Relaxed surfaces of Ga2InAlO6 (P-1)

Miller indices refer to the conventional cell with roughly a = 6.4 Å, b = 6.2 Å, c = 5.9 Å, alpha = 90.0°, beta = 103.1°, gamma = 76.1°. A slab's termination, or an adsorbate's site, needn't be the most stable one. Unless it was free, the lattice is the bulk crystal's, which may come from another functional.

A (100) slab (4 Al, 8 Ga, 4 In and 24 O atoms), relaxed in r2SCAN:
40
Lattice="5.8289 0 0 -0.0156 6.2247 0 0 0 24.7948" pbc="T T F"
O 0.201 0.162 7.318
O 2.739 0.16 7.348
O 0.186 2.949 7.315
O 2.731 2.95 7.328
In 1.455 4.665 7.412
Al 1.461 1.56 7.682
Ga 4.393 0.022 8.188
Ga 4.374 3.093 8.184
O 4.409 1.559 9.195
O 4.37 4.669 9.226
O 1.458 1.562 9.539
O 1.383 4.653 9.491
Ga 1.435 3.155 10.537
Ga 1.458 6.176 10.475
Al 4.311 4.656 11.233
In 4.265 1.573 11.256
O 3.075 3.288 11.304
O 3.042 6.058 11.396
O 5.653 6.093 11.374
O 5.696 3.241 11.514
O 4.494 4.567 13.281
O 1.318 1.749 13.399
O 4.537 1.715 13.421
In 0.112 0.01 13.538
O 1.286 4.52 13.49
Al 0.049 3.151 13.562
Ga 2.902 1.632 14.32
Ga 2.925 4.653 14.258
O 2.918 0.021 15.255
O 2.978 3.155 15.304
O 5.796 0.024 15.6
O 5.82 3.139 15.569
Ga 5.812 1.561 16.607
Ga 5.815 4.715 16.611
Al 2.915 0.023 17.113
O 1.637 1.422 17.447
In 2.905 3.142 17.383
O 4.176 1.421 17.477
O 1.63 4.858 17.467
O 4.175 4.858 17.48

A (100) slab with OH added as an adsorbate (4 Al, 8 Ga, 1 H, 4 In and 25 O atoms, net moment 1 μB), relaxed in r2SCAN with the first 26 atoms held:
42
Lattice="5.8289 0 0 -0.0156 6.2247 0 0 0 24.7948" pbc="T T F"
O 0.201 0.162 6.068
O 2.739 0.16 6.098
O 0.186 2.949 6.065
O 2.731 2.95 6.078
In 1.455 4.665 6.162
Al 1.461 1.56 6.432
Ga 4.393 0.022 6.938
Ga 4.374 3.093 6.934
O 4.409 1.559 7.945
O 4.37 4.669 7.976
O 1.383 4.653 8.241
O 1.458 1.562 8.289
Ga 1.458 6.176 9.225
Ga 1.435 3.155 9.287
In 4.265 1.573 10.006
Al 4.311 4.656 9.983
O 3.075 3.288 10.054
O 3.042 6.058 10.146
O 5.653 6.093 10.124
O 5.696 3.241 10.264
O 4.494 4.567 12.031
O 1.318 1.749 12.149
O 4.537 1.715 12.171
O 1.286 4.52 12.24
In 0.112 0.01 12.288
Al 0.049 3.151 12.312
Ga 2.924 4.671 13.031
Ga 2.901 1.613 13.091
O 2.926 0.021 14.073
O 2.975 3.154 14.059
O 5.805 0.03 14.345
O 5.813 3.131 14.279
Ga 5.821 1.572 15.336
Ga 5.767 4.697 15.291
Al 2.955 0.026 16.027
In 2.94 3.12 16.137
O 1.619 1.474 16.192
O 1.596 4.802 16.153
O 4.195 4.811 16.207
O 4.22 1.429 16.256
O 2.487 5.864 17.872
H 1.699 0.151 18.056

A (100) slab with OH added as an adsorbate (4 Al, 8 Ga, 1 H, 4 In and 25 O atoms, net moment 1 μB), relaxed in r2SCAN with the first 26 atoms held:
42
Lattice="5.8289 0 0 -0.0156 6.2247 0 0 0 24.7948" pbc="T T F"
O 0.201 0.162 6.068
O 2.739 0.16 6.098
O 0.186 2.949 6.065
O 2.731 2.95 6.078
In 1.455 4.665 6.162
Al 1.461 1.56 6.432
Ga 4.393 0.022 6.938
Ga 4.374 3.093 6.934
O 4.409 1.559 7.945
O 4.37 4.669 7.976
O 1.383 4.653 8.241
O 1.458 1.562 8.289
Ga 1.458 6.176 9.225
Ga 1.435 3.155 9.287
In 4.265 1.573 10.006
Al 4.311 4.656 9.983
O 3.075 3.288 10.054
O 3.042 6.058 10.146
O 5.653 6.093 10.124
O 5.696 3.241 10.264
O 4.494 4.567 12.031
O 1.318 1.749 12.149
O 4.537 1.715 12.171
O 1.286 4.52 12.24
In 0.112 0.01 12.288
Al 0.049 3.151 12.312
Ga 2.927 4.64 13.018
Ga 2.902 1.655 13.082
O 2.903 0.023 13.987
O 2.974 3.163 14.102
O 5.79 0.013 14.34
O 5.82 3.13 14.313
Ga 0.05 4.703 15.331
Ga 5.78 1.551 15.354
Al 2.874 0.062 15.826
O 1.596 1.416 16.194
O 4.143 1.391 16.18
In 2.887 3.12 16.233
O 1.657 4.88 16.212
O 4.215 4.913 16.164
O 3.857 3.732 18.081
H 3.478 4.545 18.445

A (100) slab with OH added as an adsorbate (4 Al, 8 Ga, 1 H, 4 In and 25 O atoms, net moment 1 μB), relaxed in r2SCAN with the first 26 atoms held:
42
Lattice="5.8289 0 0 -0.0156 6.2247 0 0 0 24.7948" pbc="T T F"
O 0.201 0.162 6.068
O 2.739 0.16 6.098
O 0.186 2.949 6.065
O 2.731 2.95 6.078
In 1.455 4.665 6.162
Al 1.461 1.56 6.432
Ga 4.393 0.022 6.938
Ga 4.374 3.093 6.934
O 4.409 1.559 7.945
O 4.37 4.669 7.976
O 1.383 4.653 8.241
O 1.458 1.562 8.289
Ga 1.458 6.176 9.225
Ga 1.435 3.155 9.287
In 4.265 1.573 10.006
Al 4.311 4.656 9.983
O 3.075 3.288 10.054
O 3.042 6.058 10.146
O 5.653 6.093 10.124
O 5.696 3.241 10.264
O 4.494 4.567 12.031
O 1.318 1.749 12.149
O 4.537 1.715 12.171
O 1.286 4.52 12.24
In 0.112 0.01 12.288
Al 0.049 3.151 12.312
Ga 2.904 1.643 13.05
Ga 2.928 4.642 12.984
O 2.965 0.019 13.924
O 2.983 3.157 14.052
O 5.792 3.14 14.232
O 5.739 0.023 14.435
Ga 5.77 1.67 15.463
Ga 5.772 4.607 15.47
Al 2.922 0.023 15.761
O 1.69 1.346 16.02
In 2.789 3.145 16.132
O 1.679 4.939 16.06
O 4.077 1.399 16.215
O 4.077 4.881 16.219
O 0.139 3.132 16.869
H 5.349 3.134 17.601

A (100) slab (4 Al, 8 Ga, 4 In and 24 O atoms), relaxed in HSE06+D4 with the first 26 atoms held:
40
Lattice="5.8289 0 0 -0.0156 6.2247 0 0 0 24.7948" pbc="T T F"
O 0.201 0.162 6.068
O 2.739 0.16 6.098
O 0.186 2.949 6.065
O 2.731 2.95 6.078
In 1.455 4.665 6.162
Al 1.461 1.56 6.432
Ga 4.393 0.022 6.938
Ga 4.374 3.093 6.934
O 4.409 1.559 7.945
O 4.37 4.669 7.976
O 1.383 4.653 8.241
O 1.458 1.562 8.289
Ga 1.458 6.176 9.225
Ga 1.435 3.155 9.287
In 4.265 1.573 10.006
Al 4.311 4.656 9.983
O 3.075 3.288 10.054
O 3.042 6.058 10.146
O 5.653 6.093 10.124
O 5.696 3.241 10.264
O 4.494 4.567 12.031
O 1.318 1.749 12.149
O 4.537 1.715 12.171
O 1.286 4.52 12.24
In 0.112 0.01 12.288
Al 0.049 3.151 12.312
Ga 2.925 4.653 12.99
Ga 2.902 1.632 13.053
O 2.917 0.021 13.976
O 2.979 3.155 14.027
O 5.793 0.025 14.331
O 5.817 3.14 14.299
Ga 5.81 1.562 15.326
Ga 5.813 4.715 15.33
Al 2.914 0.023 15.825
In 2.904 3.143 16.088
O 1.639 1.428 16.153
O 4.17 1.426 16.185
O 1.632 4.854 16.174
O 4.17 4.854 16.189

A (100) slab with OH added as an adsorbate (4 Al, 8 Ga, 1 H, 4 In and 25 O atoms, net moment 1 μB), relaxed in HSE06+D4 with the first 26 atoms held:
42
Lattice="5.8289 0 0 -0.0156 6.2247 0 0 0 24.7948" pbc="T T F"
O 0.201 0.162 6.068
O 2.739 0.16 6.098
O 0.186 2.949 6.065
O 2.731 2.95 6.078
In 1.455 4.665 6.162
Al 1.461 1.56 6.432
Ga 4.393 0.022 6.938
Ga 4.374 3.093 6.934
O 4.409 1.559 7.945
O 4.37 4.669 7.976
O 1.383 4.653 8.241
O 1.458 1.562 8.289
Ga 1.458 6.176 9.225
Ga 1.435 3.155 9.287
In 4.265 1.573 10.006
Al 4.311 4.656 9.983
O 3.075 3.288 10.054
O 3.042 6.058 10.146
O 5.653 6.093 10.124
O 5.696 3.241 10.264
O 4.494 4.567 12.031
O 1.318 1.749 12.149
O 4.537 1.715 12.171
O 1.286 4.52 12.24
In 0.112 0.01 12.288
Al 0.049 3.151 12.312
Ga 2.924 4.67 13.01
Ga 2.901 1.615 13.072
O 2.925 0.021 14.04
O 2.974 3.154 14.029
O 5.802 0.029 14.327
O 5.809 3.132 14.26
Ga 5.815 1.573 15.302
Ga 5.767 4.697 15.265
Al 2.953 0.028 15.968
O 1.618 1.478 16.148
In 2.932 3.122 16.088
O 1.591 4.799 16.127
O 4.209 1.435 16.209
O 4.184 4.808 16.161
O 2.445 5.851 17.818
H 1.645 0.129 17.958
